Relaxed surfaces of CsWTa2TeS2Se3 (Pmm2)

Miller indices refer to the conventional cell with roughly a = 18.8 Å, b = 10.3 Å, c = 6.0 Å. A slab's termination, or an adsorbate's site, needn't be the most stable one. Unless it was free, the lattice is the bulk crystal's, which may come from another functional.

A (100) slab with H added as an adsorbate (8 Cs, 1 H, 16 S, 24 Se, 16 Ta, 8 Te and 8 W atoms), relaxed in r2SCAN with the first 67 atoms held:
81
Lattice="10.2821 0 0 0 11.9331 0 0 0 34.8809" pbc="T T F"
Cs 0 2.244 7.213
Se 3.436 0.424 9.975
Se 6.846 0.424 9.975
Se 1.706 3.431 10.011
Se 8.576 3.431 10.011
Se 3.439 6.397 9.981
Se 6.843 6.397 9.981
Se 1.687 9.385 10.004
Se 8.595 9.385 10.004
Se 5.141 3.452 10.096
Se 0 6.469 10.133
Se 5.141 9.419 10.097
Se 0 0.476 10.156
Ta 3.4 2.382 11.675
Ta 6.882 2.382 11.675
W 0 2.527 11.702
Ta 1.754 5.396 11.69
Ta 8.528 5.396 11.69
W 5.141 5.479 11.657
Ta 3.39 8.361 11.671
Ta 6.892 8.361 11.671
W 0 8.49 11.707
Ta 1.767 11.34 11.693
Ta 8.515 11.34 11.693
W 5.141 11.446 11.653
S 3.471 0.415 13.137
S 6.811 0.415 13.137
S 3.468 6.388 13.134
S 6.814 6.388 13.134
S 1.716 3.421 13.165
S 8.566 3.421 13.165
S 1.714 9.383 13.179
S 8.569 9.383 13.179
Te 0 0.525 13.6
Te 5.141 3.483 13.575
Te 0 6.493 13.61
Te 5.141 9.451 13.571
Cs 3.023 1.609 16.191
Cs 7.259 1.609 16.191
Cs 0 3.89 16.187
Cs 3.023 7.575 16.19
Cs 7.259 7.575 16.19
Cs 0 9.857 16.194
Te 0 0.527 18.77
Te 5.141 3.485 18.81
Te 0 6.492 18.781
Te 5.141 9.45 18.806
S 3.468 0.422 19.247
S 6.814 0.422 19.247
S 1.714 3.416 19.202
S 8.569 3.416 19.202
S 3.471 6.382 19.244
S 6.811 6.382 19.244
S 1.716 9.388 19.216
S 8.566 9.388 19.216
Ta 3.39 2.394 20.71
Ta 6.892 2.394 20.71
W 0 2.523 20.674
Ta 1.767 5.373 20.687
Ta 8.515 5.373 20.687
W 5.141 5.48 20.728
Ta 3.4 8.349 20.706
Ta 6.882 8.349 20.706
W 0 8.493 20.679
Ta 1.754 11.363 20.691
W 5.141 11.445 20.724
Ta 8.528 11.363 20.691
Se 0 6.443 22.223
Se 0 0.5 22.253
Se 5.141 3.452 22.291
Se 5.141 9.338 22.3
Se 3.356 0.475 22.418
Se 6.927 0.475 22.418
Se 1.685 3.422 22.377
Se 8.597 3.422 22.377
Se 3.435 6.387 22.407
Se 6.847 6.387 22.407
Se 1.707 9.395 22.375
Se 8.575 9.395 22.375
H 5.141 11.446 22.448
Cs 0 8.195 25.164

A (100) slab with H added as an adsorbate (8 Cs, 1 H, 16 S, 24 Se, 16 Ta, 8 Te and 8 W atoms), relaxed in r2SCAN with the first 67 atoms held:
81
Lattice="10.2821 0 0 0 11.9331 0 0 0 34.8809" pbc="T T F"
Cs 0 2.244 7.213
Se 3.436 0.424 9.975
Se 6.846 0.424 9.975
Se 1.706 3.431 10.011
Se 8.576 3.431 10.011
Se 3.439 6.397 9.981
Se 6.843 6.397 9.981
Se 1.687 9.385 10.004
Se 8.595 9.385 10.004
Se 5.141 3.452 10.096
Se 0 6.469 10.133
Se 5.141 9.419 10.097
Se 0 0.476 10.156
Ta 3.4 2.382 11.675
Ta 6.882 2.382 11.675
W 0 2.527 11.702
Ta 1.754 5.396 11.69
Ta 8.528 5.396 11.69
W 5.141 5.479 11.657
Ta 3.39 8.361 11.671
Ta 6.892 8.361 11.671
W 0 8.49 11.707
Ta 1.767 11.34 11.693
Ta 8.515 11.34 11.693
W 5.141 11.446 11.653
S 3.471 0.415 13.137
S 6.811 0.415 13.137
S 3.468 6.388 13.134
S 6.814 6.388 13.134
S 1.716 3.421 13.165
S 8.566 3.421 13.165
S 1.714 9.383 13.179
S 8.569 9.383 13.179
Te 0 0.525 13.6
Te 5.141 3.483 13.575
Te 0 6.493 13.61
Te 5.141 9.451 13.571
Cs 3.023 1.609 16.191
Cs 7.259 1.609 16.191
Cs 0 3.89 16.187
Cs 3.023 7.575 16.19
Cs 7.259 7.575 16.19
Cs 0 9.857 16.194
Te 0 0.527 18.77
Te 5.141 3.485 18.81
Te 0 6.492 18.781
Te 5.141 9.45 18.806
S 3.468 0.422 19.247
S 6.814 0.422 19.247
S 1.714 3.416 19.202
S 8.569 3.416 19.202
S 3.471 6.382 19.244
S 6.811 6.382 19.244
S 1.716 9.388 19.216
S 8.566 9.388 19.216
Ta 3.39 2.394 20.71
Ta 6.892 2.394 20.71
W 0 2.523 20.674
Ta 1.767 5.373 20.687
Ta 8.515 5.373 20.687
W 5.141 5.48 20.728
Ta 3.4 8.349 20.706
Ta 6.882 8.349 20.706
W 0 8.493 20.679
Ta 1.754 11.363 20.691
W 5.141 11.445 20.724
Ta 8.528 11.363 20.691
Se 10.279 6.443 22.225
Se -0.001 0.501 22.254
Se 5.232 3.507 22.323
Se 5.143 9.415 22.286
Se 3.441 0.368 22.407
Se 6.844 0.429 22.403
Se 1.633 3.446 22.385
Se 8.597 3.414 22.381
Se 3.433 6.393 22.409
Se 6.85 6.398 22.407
Se 1.706 9.394 22.37
Se 8.577 9.402 22.368
H 3.625 2.564 22.506
Cs 10.278 8.214 25.157

A (100) slab (8 Cs, 16 S, 24 Se, 16 Ta, 8 Te and 8 W atoms), relaxed in r2SCAN with the first 67 atoms held:
80
Lattice="10.2821 0 0 0 11.9331 0 0 0 34.8809" pbc="T T F"
Cs 0 2.244 7.213
Se 3.436 0.424 9.975
Se 6.846 0.424 9.975
Se 1.706 3.431 10.011
Se 8.576 3.431 10.011
Se 3.439 6.397 9.981
Se 6.843 6.397 9.981
Se 1.687 9.385 10.004
Se 8.595 9.385 10.004
Se 5.141 3.452 10.096
Se 0 6.469 10.133
Se 5.141 9.419 10.097
Se 0 0.476 10.156
Ta 3.4 2.382 11.675
Ta 6.882 2.382 11.675
W 0 2.527 11.702
Ta 1.754 5.396 11.69
Ta 8.528 5.396 11.69
W 5.141 5.479 11.657
Ta 3.39 8.361 11.671
Ta 6.892 8.361 11.671
W 0 8.49 11.707
Ta 1.767 11.34 11.693
Ta 8.515 11.34 11.693
W 5.141 11.446 11.653
S 3.471 0.415 13.137
S 6.811 0.415 13.137
S 3.468 6.388 13.134
S 6.814 6.388 13.134
S 1.716 3.421 13.165
S 8.566 3.421 13.165
S 1.714 9.383 13.179
S 8.569 9.383 13.179
Te 0 0.525 13.6
Te 5.141 3.483 13.575
Te 0 6.493 13.61
Te 5.141 9.451 13.571
Cs 3.023 1.609 16.191
Cs 7.259 1.609 16.191
Cs 0 3.89 16.187
Cs 3.023 7.575 16.19
Cs 7.259 7.575 16.19
Cs 0 9.857 16.194
Te 0 0.527 18.77
Te 5.141 3.485 18.81
Te 0 6.492 18.781
Te 5.141 9.45 18.806
S 3.468 0.422 19.247
S 6.814 0.422 19.247
S 1.714 3.416 19.202
S 8.569 3.416 19.202
S 3.471 6.382 19.244
S 6.811 6.382 19.244
S 1.716 9.388 19.216
S 8.566 9.388 19.216
Ta 3.39 2.394 20.71
Ta 6.892 2.394 20.71
W 0 2.523 20.674
Ta 1.767 5.373 20.687
Ta 8.515 5.373 20.687
W 5.141 5.48 20.728
Ta 3.4 8.349 20.706
Ta 6.882 8.349 20.706
W 0 8.493 20.679
Ta 1.754 11.363 20.691
W 5.141 11.445 20.724
Ta 8.528 11.363 20.691
Se 0 0.502 22.248
Se 0 6.441 22.223
Se 5.14 3.451 22.284
Se 5.141 9.418 22.284
Se 3.439 0.429 22.4
Se 6.843 0.429 22.4
Se 1.687 3.418 22.377
Se 8.594 3.418 22.376
Se 3.436 6.39 22.406
Se 6.847 6.39 22.406
Se 1.707 9.397 22.369
Se 8.575 9.397 22.369
Cs 0 8.217 25.163
